Relaxed structures from a DFT study of interstitial H near the interface of SiO2 on Si0.5Ge0.5(001) strained to Si

They can include metastable forms and reference structures, such as a clean host or a free molecule. Learned potentials proposed many of the starting structures, and made any amorphous part.

A periodic cell (Ge44H7O69Si89, net moment 1 μB), relaxed in HSE06:
209
Lattice="10.8886 0 0 0 10.8886 0 0.5626 0.159 30.5215" pbc="T T T"
O 2.855 8.141 0.145
O 8.37 2.656 0.27
Si 1.683 7.071 0.594
Si 3.918 9.307 0.629
Si 1.297 1.22 0.721
Si 4.384 4.142 0.661
Si 7.491 7.33 0.749
Si 9.122 9.087 0.725
Si 7.272 1.539 0.78
Si 9.441 3.769 0.844
Si 2.786 5.389 1.875
Ge 5.611 8.21 1.923
Si 8.295 5.476 1.982
Ge 0.114 8.211 1.95
Si 2.783 10.844 2.002
Ge 5.7 2.775 2.057
Si 8.266 10.796 2.102
Ge 0.109 2.633 2.177
Ge 4.196 1.355 3.346
Ge 4.196 6.75 3.288
Si 1.529 4.073 3.395
Ge 9.694 6.764 3.41
Si 1.469 9.519 3.417
Ge 9.616 1.238 3.53
Si 7.011 4.137 3.456
Si 6.866 9.526 3.464
Si 2.857 8.143 4.716
Si 2.871 2.733 4.768
Si 8.307 2.729 4.82
Ge 0.149 5.369 4.835
Ge 5.537 5.404 4.796
Si 8.28 8.154 4.766
Ge 5.51 10.862 4.847
Ge 0.125 10.774 4.902
Ge 1.531 1.344 6.189
Ge 6.95 1.357 6.209
Si 9.642 4.023 6.223
Si 4.181 4.053 6.196
Ge 1.552 6.786 6.185
Ge 6.948 6.777 6.189
Si 9.588 9.445 6.228
Si 4.131 9.469 6.185
Ge 5.568 2.739 7.606
Ge 11.021 2.691 7.622
Si 8.267 5.348 7.574
Si 2.853 5.382 7.593
Ge 11.007 8.131 7.596
Ge 5.543 8.159 7.589
Si 2.811 10.804 7.583
Si 8.27 10.814 7.592
Ge 4.163 1.313 8.94
Ge 9.618 1.281 9.015
Si 1.529 4.038 8.982
Si 6.966 4.033 9.027
Ge 9.609 6.718 8.961
Ge 4.17 6.761 9.024
Si 1.475 9.486 8.999
Si 6.936 9.483 8.982
Si 8.273 8.111 10.336
Ge 5.535 10.826 10.34
Si 2.858 2.69 10.356
Si 8.278 2.657 10.419
Ge 10.995 5.331 10.354
Ge 5.585 5.374 10.419
Si 2.791 8.155 10.399
Ge 10.996 10.783 10.449
Si 4.135 9.539 11.736
Ge 1.55 1.32 11.79
Ge 6.904 1.258 11.809
Si 4.188 4.002 11.765
Si 9.657 3.989 11.771
Ge 1.436 6.736 11.777
Ge 6.986 6.769 11.822
Si 9.565 9.4 11.777
Si 2.825 5.341 13.096
Ge 5.526 8.232 13.093
Ge 5.537 2.677 13.216
Ge 11.05 2.685 13.192
Si 8.35 5.316 13.164
Ge 10.888 8.056 13.225
Si 8.187 10.665 13.168
Si 2.881 10.853 13.223
Ge 9.591 1.193 14.411
Ge 4.158 6.779 14.405
Si 6.995 4.006 14.53
Si 1.486 9.435 14.454
Si 1.572 4.055 14.572
Ge 4.204 1.337 14.739
Si 6.85 9.392 14.686
Ge 9.545 6.645 14.756
Ge 5.883 5.728 15.73
Si 10.803 10.543 15.701
Si 8.357 2.602 15.849
Si 2.802 8.117 15.844
Si 7.573 7.478 15.93
Si 3.057 2.98 16.084
Ge 11.124 5.328 16.071
H 9.858 9.486 16.15
Ge 5.634 10.853 16.168
O 0.601 0.41 16.96
Si 10.062 3.51 17.155
Si 4.334 4.686 17.22
Si 1.84 6.585 17.323
Si 3.959 9.539 17.266
Si 7.323 1.212 17.41
O 2.236 2.379 17.397
Si 0.725 1.839 17.695
O 3.124 5.657 17.761
H 2.985 10.474 17.888
O 8.421 0.11 17.959
Ge 7.314 7.806 18.291
H 9.56 3.921 18.481
O 5.116 4.131 18.527
O 6.875 2.182 18.651
O 1.215 7.222 18.688
O 10.156 9.004 18.767
Si 8.643 9.67 18.915
Si 5.24 8.669 18.973
O 0.494 1.479 19.24
Si 6.378 3.558 19.347
O 7.568 4.673 19.446
Si 10.802 7.697 19.509
O 9.77 6.428 19.583
Si 8.165 6.158 19.808
O 5.634 10.067 19.763
O 4.658 7.646 20.113
Si 10.995 1.339 20.778
O 5.843 3.205 20.818
O 9.387 1.205 21.042
O 11.239 8.192 20.99
Si 5.59 10.51 21.317
O 0.771 10.851 21.341
O 7.951 6.378 21.406
O 4.658 0.914 21.482
O 0.64 2.679 21.465
O 3.273 3.105 21.506
Si 4.587 7.748 21.728
Si 4.737 2.499 21.759
O 7.081 10.88 21.792
Si 11.031 9.485 21.945
Si 8.629 0.238 22.113
O 1.61 5.039 22.081
O 3.088 7.336 22.148
Si 1.845 3.424 22.213
O 4.964 9.27 22.156
O 9.435 9.72 22.158
O 5.617 6.74 22.447
Si 7.102 6.203 22.77
Si 2.385 6.141 22.969
O 7.081 4.651 23.235
O 5.24 2.73 23.275
O 0.833 9.207 23.368
O 8.722 0.937 23.559
O 1.761 2.848 23.71
O 3.558 5.316 23.713
O 7.711 7.084 23.979
O 1.416 6.757 24.092
Si 6.27 3.597 24.16
H 2.222 3.279 24.434
Si 0.708 8.127 24.556
O 10.064 7.787 24.841
Si 8.105 1.221 25.011
O 7.235 2.583 24.956
Si 3.989 5.155 25.249
O 5.427 4.436 25.258
Si 8.623 7.286 25.296
O 7.196 10.835 25.464
O 2.826 4.207 25.873
O 4.059 6.6 25.938
O 1.38 8.714 25.88
O 9.35 1.458 26.011
O 8.738 5.862 26.071
O 5.485 8.834 26.248
O 8.02 8.433 26.27
H 2.878 10.675 26.44
Si 6.909 9.592 26.468
O 0.785 2.692 26.671
Si 4.584 7.703 26.993
Si 2.197 9.511 27.016
Si 10.179 2.246 27.142
Si 2.053 3.57 27.14
O 9.386 3.625 27.483
Si 8.981 5.197 27.524
O 3.306 8.471 27.619
O 3.119 2.625 27.891
O 5.268 4.193 27.968
O 6.912 10.214 27.962
O 1.62 4.79 28.087
O 5.448 6.875 28.095
O 1.16 10.015 28.149
O 10.183 6.04 28.237
O 5.386 1.491 28.286
O 10.353 1.193 28.367
O 7.609 5.332 28.358
Si 4.567 2.851 28.561
Si 6.033 5.466 28.643
Si 6.146 0.263 29.027
Si 0.588 5.531 29.074
Si 11.004 10.786 29.106
O 9.898 9.736 29.669
O 1.416 6.714 29.791
H 7.758 7.253 29.842
O 5.08 10.24 29.836
O 7.234 0.931 29.999
O 4.404 3.15 30.142
O 10.925 4.457 30.133
H 2.461 2.206 30.203
O 5.773 5.38 30.245
O 0.844 0.36 30.465

A periodic cell (Ge44H7O69Si89, net moment 1 μB), relaxed in HSE06:
209
Lattice="10.8886 0 0 0 10.8886 0 0.5626 0.159 30.5215" pbc="T T T"
O 2.857 8.123 0.154
O 8.369 2.638 0.275
Si 1.687 7.052 0.607
Si 3.922 9.288 0.64
Si 1.301 1.19 0.718
Si 4.38 4.14 0.653
Si 9.123 9.074 0.737
Si 7.268 1.521 0.779
Si 7.494 7.311 0.763
Si 9.445 3.744 0.855
Si 2.789 5.374 1.891
Ge 5.612 8.19 1.938
Si 8.3 5.456 1.995
Ge 0.116 8.196 1.962
Si 2.784 10.825 2.014
Ge 5.695 2.765 2.053
Si 8.261 10.781 2.113
Ge 0.107 2.596 2.185
Ge 4.197 6.734 3.309
Ge 4.196 1.343 3.356
Si 1.527 4.047 3.403
Ge 9.696 6.749 3.425
Si 1.47 9.502 3.435
Ge 9.611 1.217 3.549
Si 7.009 4.117 3.465
Si 6.866 9.509 3.479
Si 2.858 8.129 4.737
Si 2.872 2.719 4.787
Si 8.305 2.714 4.837
Ge 0.152 5.35 4.848
Ge 5.54 5.386 4.814
Si 8.281 8.139 4.785
Ge 0.124 10.758 4.924
Ge 5.51 10.849 4.861
Ge 1.531 1.331 6.213
Ge 6.95 1.341 6.23
Si 4.182 4.038 6.22
Si 9.642 4.01 6.241
Ge 1.553 6.767 6.205
Ge 6.948 6.762 6.211
Si 4.133 9.458 6.206
Si 9.586 9.428 6.252
Ge 5.57 2.723 7.631
Ge 11.021 2.683 7.648
Si 8.27 5.335 7.598
Si 2.855 5.369 7.62
Ge 5.544 8.147 7.613
Ge 11.008 8.115 7.618
Si 2.815 10.793 7.609
Si 8.269 10.8 7.62
Ge 4.168 1.3 8.975
Ge 9.618 1.271 9.043
Si 1.532 4.027 9.016
Ge 9.612 6.704 8.989
Si 1.474 9.475 9.022
Si 6.93 9.472 9.015
Si 6.971 4.017 9.052
Ge 4.17 6.754 9.054
Si 2.863 2.677 10.393
Ge 10.998 5.322 10.391
Ge 5.588 5.36 10.442
Si 8.278 8.104 10.363
Si 2.789 8.152 10.43
Ge 5.533 10.815 10.389
Si 8.279 2.642 10.455
Ge 11.006 10.781 10.476
Ge 1.556 1.309 11.837
Si 4.197 3.991 11.798
Si 9.668 3.969 11.807
Ge 1.438 6.736 11.816
Ge 6.99 6.757 11.84
Si 9.569 9.405 11.8
Si 4.11 9.543 11.787
Ge 6.908 1.248 11.86
Si 2.826 5.329 13.122
Ge 5.516 8.215 13.099
Ge 11.061 2.671 13.248
Si 8.352 5.3 13.183
Si 8.202 10.652 13.217
Ge 5.527 2.658 13.267
Ge 10.879 8.064 13.255
Si 2.86 10.852 13.312
Ge 4.163 6.764 14.424
Ge 9.613 1.159 14.483
Si 1.446 9.412 14.543
Si 1.602 4.043 14.619
Si 7.008 3.989 14.556
Si 6.831 9.372 14.689
Ge 4.192 1.353 14.833
Ge 9.551 6.641 14.759
Ge 5.915 5.735 15.732
Si 8.393 2.62 15.889
Si 7.578 7.466 15.927
Si 2.844 8.124 15.872
Si 11.025 10.759 15.885
Ge 11.165 5.371 16.072
Si 3.128 3.077 16.188
Ge 5.671 10.851 16.194
H 8.822 9.059 16.428
O 1.175 0.941 16.556
Si 10.093 3.59 17.181
Si 4.42 4.751 17.265
Si 1.899 6.594 17.345
Si 4.017 9.529 17.3
Si 7.372 1.202 17.43
Si 9.542 9.876 17.433
Si 0.891 2.066 17.691
O 2.365 2.765 17.66
O 3.206 5.717 17.816
H 3.041 10.45 17.947
O 8.491 0.12 17.984
Ge 7.216 7.548 18.263
H 9.599 3.988 18.51
O 5.222 4.166 18.547
O 10.057 8.91 18.637
O 6.894 2.124 18.69
O 1.212 7.218 18.683
O 0.444 1.29 19.047
Si 5.308 8.649 18.993
Si 6.432 3.512 19.383
Si 10.764 7.686 19.448
O 7.671 4.558 19.544
O 9.777 6.398 19.598
Si 8.186 6.083 19.844
O 5.704 10.052 19.759
O 4.706 7.655 20.15
Si 11 1.352 20.629
O 5.859 3.168 20.839
O 11.19 8.269 20.892
O 9.409 1.292 20.992
O 0.718 2.745 21.141
Si 5.62 10.533 21.295
O 0.768 10.903 21.284
O 4.622 0.895 21.446
O 7.953 6.352 21.43
O 3.294 3.128 21.496
O 7.088 0.117 21.742
Si 4.731 2.474 21.754
Si 4.631 7.774 21.761
O 1.636 5.105 21.934
Si 10.992 9.542 21.867
O 9.398 9.796 22.043
Si 8.636 0.336 22.065
Si 1.818 3.482 22.056
O 3.117 7.397 22.168
O 5.046 9.291 22.173
O 5.625 6.743 22.497
Si 7.106 6.181 22.796
Si 2.37 6.172 22.903
O 5.223 2.682 23.277
O 7.058 4.627 23.253
O 0.766 9.234 23.296
O 8.734 0.981 23.537
O 1.548 2.919 23.54
O 3.496 5.308 23.678
O 1.348 6.772 23.99
O 7.743 7.055 23.994
Si 6.236 3.567 24.163
H 1.998 3.301 24.299
Si 0.693 8.158 24.491
O 10.067 7.838 24.876
Si 8.098 1.212 24.995
O 7.202 2.559 24.969
O 5.365 4.409 25.235
Si 3.933 5.138 25.212
Si 8.64 7.282 25.314
O 7.209 10.8 25.427
O 2.762 4.195 25.828
O 1.451 8.748 25.767
O 4.025 6.582 25.907
O 9.33 1.448 26.011
O 8.783 5.856 26.08
O 5.47 8.817 26.222
O 8 8.407 26.289
Si 6.893 9.576 26.451
H 2.886 10.699 26.48
O 0.768 2.665 26.659
Si 4.562 7.683 26.961
Si 2.193 9.507 26.98
Si 10.163 2.227 27.143
Si 2.032 3.556 27.119
O 9.383 3.611 27.497
Si 8.985 5.186 27.537
O 3.286 8.454 27.59
O 3.113 2.625 27.866
O 6.886 10.216 27.938
O 5.269 4.176 27.955
O 1.6 4.77 28.075
O 5.426 6.856 28.064
O 1.103 9.961 28.087
O 5.365 1.478 28.299
O 7.598 5.331 28.343
O 10.174 6.023 28.277
O 10.343 1.169 28.364
Si 4.553 2.846 28.554
Si 6.021 5.457 28.627
Si 6.136 0.25 29.026
Si 0.59 5.505 29.089
Si 11 10.754 29.084
O 9.895 9.722 29.681
O 1.428 6.682 29.804
O 5.085 10.218 29.845
H 7.759 7.235 29.857
O 7.234 0.914 29.994
O 4.385 3.157 30.132
O 10.941 4.425 30.15
H 2.471 2.204 30.227
O 5.761 5.378 30.23
O 0.893 0.32 30.417

A periodic cell (Ge44H7O69Si89, charge -1), relaxed in HSE06:
209
Lattice="10.8886 0 0 0 10.8886 0 0.5626 0.159 30.5215" pbc="T T T"
O 2.875 8.15 0.15
O 8.378 2.668 0.271
Si 4.409 4.152 0.635
Si 1.705 7.076 0.601
Si 3.944 9.311 0.644
Si 1.328 1.223 0.714
Si 7.286 1.538 0.774
Si 7.517 7.347 0.784
Si 9.155 9.104 0.761
Si 9.445 3.78 0.86
Si 2.816 5.397 1.881
Si 8.317 5.492 2.019
Ge 0.149 8.223 1.975
Ge 5.632 8.225 1.958
Si 2.811 10.861 2.017
Ge 5.721 2.794 2.056
Si 8.285 10.819 2.125
Ge 0.117 2.626 2.179
Ge 4.213 6.765 3.323
Ge 4.217 1.383 3.368
Si 1.545 4.081 3.4
Ge 9.72 6.79 3.444
Si 1.497 9.543 3.446
Si 7.021 4.157 3.485
Si 6.888 9.554 3.495
Ge 9.625 1.266 3.567
Si 2.893 2.765 4.797
Ge 5.562 5.434 4.844
Si 2.885 8.174 4.758
Si 8.314 8.195 4.802
Si 8.326 2.767 4.865
Ge 0.184 5.393 4.861
Ge 0.151 10.808 4.934
Ge 5.538 10.9 4.88
Ge 1.554 1.381 6.231
Si 4.197 4.085 6.245
Ge 1.577 6.816 6.228
Ge 6.984 6.827 6.23
Si 4.163 9.511 6.231
Ge 6.969 1.397 6.259
Si 9.67 4.068 6.267
Si 9.617 9.489 6.279
Si 8.311 5.415 7.627
Ge 0.156 8.178 7.648
Ge 5.59 8.216 7.643
Si 2.845 10.854 7.634
Ge 0.164 2.74 7.672
Ge 5.588 2.779 7.666
Si 2.878 5.422 7.653
Si 8.301 10.869 7.651
Ge 4.181 1.362 9.021
Ge 9.652 6.783 9.039
Ge 9.64 1.351 9.08
Si 1.551 4.082 9.057
Si 6.993 4.103 9.065
Ge 4.214 6.812 9.067
Si 1.518 9.534 9.058
Si 6.966 9.554 9.059
Ge 11.04 5.396 10.444
Si 8.315 8.19 10.415
Ge 5.568 10.902 10.442
Si 2.885 2.748 10.453
Si 8.306 2.763 10.477
Ge 5.616 5.427 10.482
Si 2.863 8.211 10.455
Ge 11.028 10.842 10.494
Ge 1.544 6.784 11.845
Si 4.185 9.582 11.842
Ge 1.561 1.365 11.87
Ge 6.929 1.398 11.883
Si 4.228 4.072 11.865
Si 9.662 4.092 11.87
Ge 7.014 6.831 11.881
Si 9.611 9.487 11.858
Si 2.921 5.418 13.243
Ge 10.991 8.125 13.237
Ge 5.592 8.267 13.209
Si 8.243 10.826 13.207
Ge 11.058 2.763 13.251
Si 8.347 5.428 13.295
Si 2.886 10.883 13.311
Ge 5.567 2.796 13.367
Ge 9.595 1.323 14.51
Si 1.596 4.086 14.635
Ge 4.268 6.858 14.618
Si 1.495 9.469 14.558
Si 7.002 4.169 14.741
Si 6.928 9.554 14.684
Ge 4.17 1.398 14.814
Ge 9.642 6.796 14.77
H 9.745 9.593 14.941
Si 10.781 10.603 15.766
Si 8.343 2.691 15.965
Si 2.808 8.172 15.955
Ge 11.116 5.37 16.071
Ge 5.786 5.708 16.116
Si 8.299 8.284 16.096
Si 2.99 2.973 16.204
Ge 5.604 10.885 16.174
O 0.977 0.786 16.52
Si 10.076 3.586 17.229
Si 4.186 4.6 17.346
Si 7.29 1.179 17.415
Si 1.798 6.589 17.366
Si 3.978 9.589 17.364
Si 9.409 9.782 17.444
Si 0.755 1.909 17.64
O 2.25 2.567 17.653
Ge 6.945 7.174 17.747
O 3.023 5.633 17.897
O 8.359 10.955 17.968
H 3.062 10.532 18.061
O 4.977 4.003 18.642
H 9.679 3.999 18.589
O 6.75 2.033 18.7
O 1.06 7.239 18.668
O 9.926 8.985 18.798
Si 5.341 8.527 18.885
O 11.196 1.19 19.028
Si 6.289 3.423 19.372
O 7.528 4.473 19.426
O 9.584 6.409 19.488
Si 10.612 7.673 19.454
Si 7.996 6.028 19.64
O 5.938 9.817 19.741
O 4.75 7.519 20.054
Si 10.927 1.219 20.606
O 5.826 3.117 20.878
O 11.072 8.109 20.95
O 9.344 1.162 21.001
O 0.671 2.584 21.168
O 7.737 6.318 21.241
Si 5.65 10.387 21.225
O 0.712 10.765 21.235
O 4.669 0.776 21.291
O 3.252 2.939 21.538
Si 4.719 2.33 21.735
Si 4.57 7.665 21.653
O 7.053 10.861 21.849
O 1.596 4.949 21.914
Si 10.952 9.426 21.874
O 3.049 7.255 22.015
Si 8.607 0.23 22.109
Si 1.774 3.327 22.066
O 4.932 9.194 22.067
O 9.374 9.697 22.14
O 5.532 6.684 22.497
Si 7.026 6.109 22.677
Si 2.33 6.062 22.826
O 6.989 4.553 23.149
O 5.224 2.513 23.266
O 0.799 9.163 23.283
O 8.743 0.939 23.55
O 1.499 2.816 23.573
O 3.469 5.239 23.629
O 1.337 6.684 23.931
O 7.735 6.949 23.874
Si 6.21 3.49 24.096
H 1.951 3.235 24.308
Si 0.677 8.061 24.449
O 10.035 7.757 24.776
O 7.22 2.556 24.941
Si 8.106 1.206 24.996
O 5.336 4.334 25.167
Si 3.929 5.11 25.156
Si 8.6 7.219 25.209
O 7.207 10.808 25.446
O 2.752 4.216 25.831
O 4.073 6.563 25.831
O 1.384 8.611 25.776
O 9.341 1.453 26.011
O 8.754 5.823 26.032
O 7.962 8.364 26.171
O 5.451 8.83 26.22
Si 6.895 9.555 26.43
H 2.833 10.599 26.369
O 0.791 2.672 26.679
Si 4.563 7.657 26.917
Si 2.156 9.427 26.933
Si 10.179 2.23 27.141
Si 2.061 3.558 27.13
O 9.394 3.613 27.488
Si 9.006 5.192 27.499
O 3.265 8.393 27.549
O 3.166 2.625 27.843
O 5.342 4.155 27.928
O 6.923 10.17 27.935
O 5.433 6.835 28.019
O 1.098 9.936 28.05
O 1.647 4.753 28.119
O 10.225 6.03 28.193
O 5.411 1.458 28.276
O 7.64 5.367 28.34
O 10.36 1.167 28.357
Si 4.609 2.835 28.531
Si 6.056 5.456 28.602
Si 6.181 0.232 29.015
Si 0.607 5.529 29.074
Si 11.036 10.756 29.07
O 9.933 9.745 29.702
O 1.435 6.713 29.795
O 5.12 10.22 29.841
H 7.786 7.267 29.876
O 7.269 0.915 29.984
O 4.444 3.155 30.108
O 10.909 4.485 30.141
O 5.78 5.392 30.203
H 2.5 2.276 30.255
O 0.98 0.339 30.363

A periodic cell (Ge44H7O69Si89, net moment 1 μB), relaxed in HSE06:
209
Lattice="10.8886 0 0 0 10.8886 0 0.5626 0.159 30.5215" pbc="T T T"
O 2.876 8.15 0.152
O 8.379 2.668 0.27
Si 4.409 4.154 0.622
Si 1.705 7.075 0.59
Si 3.946 9.311 0.634
Si 1.327 1.218 0.703
Si 9.153 9.102 0.748
Si 7.288 1.536 0.763
Si 7.518 7.342 0.775
Si 9.45 3.779 0.85
Si 2.819 5.397 1.876
Ge 5.634 8.222 1.949
Ge 5.721 2.794 2.045
Si 8.32 5.49 2.013
Ge 0.148 8.222 1.966
Si 2.813 10.861 2.01
Si 8.288 10.818 2.118
Ge 0.122 2.624 2.17
Ge 4.217 6.764 3.312
Ge 4.221 1.382 3.356
Si 1.548 4.079 3.39
Ge 9.724 6.788 3.434
Si 1.499 9.54 3.434
Si 7.023 4.152 3.472
Si 6.891 9.551 3.484
Ge 9.63 1.265 3.556
Si 2.896 2.762 4.792
Ge 5.567 5.433 4.837
Si 2.888 8.172 4.753
Si 8.317 8.193 4.798
Si 8.328 2.765 4.858
Ge 0.187 5.39 4.853
Ge 0.155 10.805 4.927
Ge 5.541 10.898 4.871
Ge 1.556 1.378 6.222
Ge 6.971 1.393 6.249
Si 4.201 4.084 6.233
Ge 1.58 6.812 6.218
Ge 6.985 6.824 6.222
Si 4.166 9.512 6.22
Si 9.673 4.068 6.256
Si 9.621 9.489 6.269
Si 8.315 5.413 7.626
Ge 0.16 8.174 7.645
Ge 5.59 8.215 7.641
Si 2.85 10.852 7.635
Si 8.304 10.868 7.649
Ge 0.166 2.739 7.67
Ge 5.591 2.777 7.662
Si 2.884 5.42 7.651
Ge 4.185 1.364 9.015
Si 1.555 4.08 9.049
Ge 9.654 6.783 9.032
Si 1.52 9.531 9.05
Ge 9.642 1.352 9.073
Si 6.994 4.101 9.056
Ge 4.216 6.812 9.061
Si 6.968 9.551 9.052
Ge 11.048 5.397 10.449
Si 8.316 8.186 10.42
Ge 5.575 10.902 10.445
Si 2.888 2.747 10.459
Si 8.306 2.761 10.483
Ge 5.62 5.427 10.486
Si 2.863 8.208 10.463
Ge 11.031 10.841 10.496
Si 4.186 9.584 11.838
Ge 1.561 1.365 11.866
Ge 6.926 1.403 11.885
Si 4.228 4.076 11.863
Si 9.661 4.096 11.864
Ge 1.542 6.785 11.851
Ge 7.015 6.83 11.881
Si 9.61 9.489 11.854
Ge 5.591 8.267 13.222
Si 8.244 10.823 13.218
Ge 11.061 2.766 13.261
Si 2.923 5.419 13.258
Si 8.351 5.428 13.307
Ge 10.986 8.132 13.257
Si 2.892 10.886 13.318
Ge 5.566 2.8 13.38
Ge 9.586 1.34 14.503
Si 1.595 4.088 14.643
Ge 4.268 6.859 14.628
Si 1.506 9.471 14.562
Si 7.003 4.171 14.748
Si 6.928 9.553 14.691
Ge 4.17 1.399 14.819
Ge 9.64 6.795 14.782
H 9.741 9.613 14.915
Si 10.778 10.602 15.762
Si 8.347 2.693 15.984
Si 2.809 8.171 15.971
Ge 11.119 5.37 16.088
Ge 5.789 5.71 16.133
Si 8.285 8.271 16.114
Si 2.99 2.971 16.219
Ge 5.606 10.887 16.185
O 0.952 0.806 16.503
Si 10.077 3.593 17.25
Si 7.292 1.178 17.43
Si 4.189 4.596 17.363
Si 1.8 6.59 17.386
Si 3.978 9.595 17.372
Si 9.412 9.775 17.447
Si 0.749 1.906 17.652
O 2.248 2.556 17.658
Ge 6.941 7.172 17.77
O 3.026 5.63 17.906
O 8.363 10.949 17.963
H 3.054 10.543 18.051
O 4.984 3.994 18.648
H 9.679 4.008 18.607
O 6.758 2.031 18.711
O 1.064 7.237 18.683
O 9.935 8.981 18.793
Si 5.338 8.535 18.902
O 11.189 1.17 19.025
Si 6.294 3.419 19.389
O 7.531 4.473 19.428
O 9.584 6.411 19.49
Si 10.614 7.674 19.469
Si 8.001 6.024 19.659
O 5.936 9.826 19.745
O 4.743 7.523 20.056
Si 10.931 1.217 20.61
O 5.829 3.116 20.89
O 9.348 1.165 21.004
O 11.068 8.116 20.959
O 0.682 2.591 21.14
Si 5.653 10.391 21.237
O 0.719 10.767 21.241
O 4.67 0.778 21.299
O 7.739 6.317 21.251
O 3.256 2.944 21.544
Si 4.719 2.331 21.749
Si 4.566 7.666 21.661
O 7.059 10.864 21.848
O 1.598 4.955 21.9
Si 10.958 9.432 21.891
O 3.044 7.262 22.016
Si 8.612 0.238 22.118
Si 1.772 3.334 22.057
O 4.939 9.192 22.071
O 9.381 9.707 22.156
O 5.528 6.674 22.49
Si 7.021 6.105 22.687
Si 2.326 6.064 22.823
O 6.989 4.549 23.152
O 5.224 2.512 23.278
O 0.811 9.166 23.294
O 8.74 0.956 23.553
O 1.477 2.823 23.559
O 3.465 5.241 23.624
O 1.328 6.68 23.927
O 7.719 6.951 23.882
Si 6.21 3.491 24.107
H 1.932 3.229 24.3
Si 0.673 8.057 24.452
O 10.025 7.76 24.76
Si 8.102 1.209 25.002
O 7.216 2.56 24.957
O 5.334 4.345 25.168
Si 3.923 5.112 25.152
Si 8.597 7.22 25.209
O 7.204 10.806 25.439
O 2.749 4.21 25.822
O 4.059 6.565 25.83
O 1.37 8.592 25.79
O 9.334 1.446 26.022
O 8.757 5.823 26.029
O 7.963 8.364 26.175
O 5.45 8.827 26.21
H 2.82 10.592 26.345
Si 6.892 9.553 26.422
O 0.786 2.668 26.673
Si 4.559 7.659 26.91
Si 2.152 9.424 26.927
Si 10.177 2.23 27.142
Si 2.057 3.555 27.12
O 9.395 3.614 27.493
Si 9.004 5.192 27.496
O 3.268 8.401 27.549
O 3.159 2.623 27.841
O 5.336 4.156 27.927
O 6.918 10.169 27.929
O 5.428 6.837 28.015
O 1.643 4.753 28.11
O 1.105 9.942 28.054
O 10.218 6.032 28.199
O 5.41 1.463 28.277
O 7.637 5.368 28.337
O 10.364 1.174 28.366
Si 4.603 2.836 28.525
Si 6.053 5.459 28.593
Si 6.181 0.233 29.005
Si 0.607 5.528 29.064
Si 11.035 10.757 29.066
O 9.93 9.742 29.694
O 1.437 6.711 29.789
O 5.12 10.223 29.839
H 7.789 7.257 29.869
O 7.271 0.909 29.981
O 4.434 3.158 30.106
O 10.92 4.486 30.142
H 2.496 2.263 30.236
O 5.779 5.395 30.198
O 0.966 0.328 30.377
